Relaxed structures from a DFT study of gaseous Cu(NHMe); name: (methylamido)copper

They can include metastable forms and fragments. An ion may have rearranged or come apart. Learned potentials proposed many of the starting structures.

The neutral form of Cu(NHMe) (1 C, 1 Cu, 4 H and 1 N atoms, singlet), relaxed in ωB97X-D3(BJ):
7
pbc="F F F"
Cu -0.67 -1.856 1.09
C 0.388 0.515 -0.043
N -0.769 -0.373 0.023
H 0.134 1.421 -0.612
H 0.664 0.844 0.964
H 1.292 0.087 -0.504
H -1.038 -0.638 -0.918

The cation of Cu(NHMe) (1 C, 1 Cu, 4 H and 1 N atoms, charge +1, doublet), relaxed in ωB97X-D3(BJ):
7
pbc="F F F"
Cu 2.221 -0.32 0.854
C -0.416 0.305 -0.44
N 0.364 -0.401 0.536
H -0.953 -0.419 -1.069
H 0.201 0.954 -1.057
H -1.19 0.894 0.073
H -0.227 -1.011 1.103

The anion of Cu(NHMe) (1 C, 1 Cu, 4 H and 1 N atoms, charge -1, doublet), relaxed in ωB97X-D3(BJ):
7
pbc="F F F"
Cu -0.669 -1.893 1.205
C 0.368 0.529 -0.072
N -0.737 -0.404 0.023
H 0.103 1.453 -0.622
H 0.668 0.849 0.934
H 1.288 0.139 -0.553
H -1.021 -0.672 -0.914
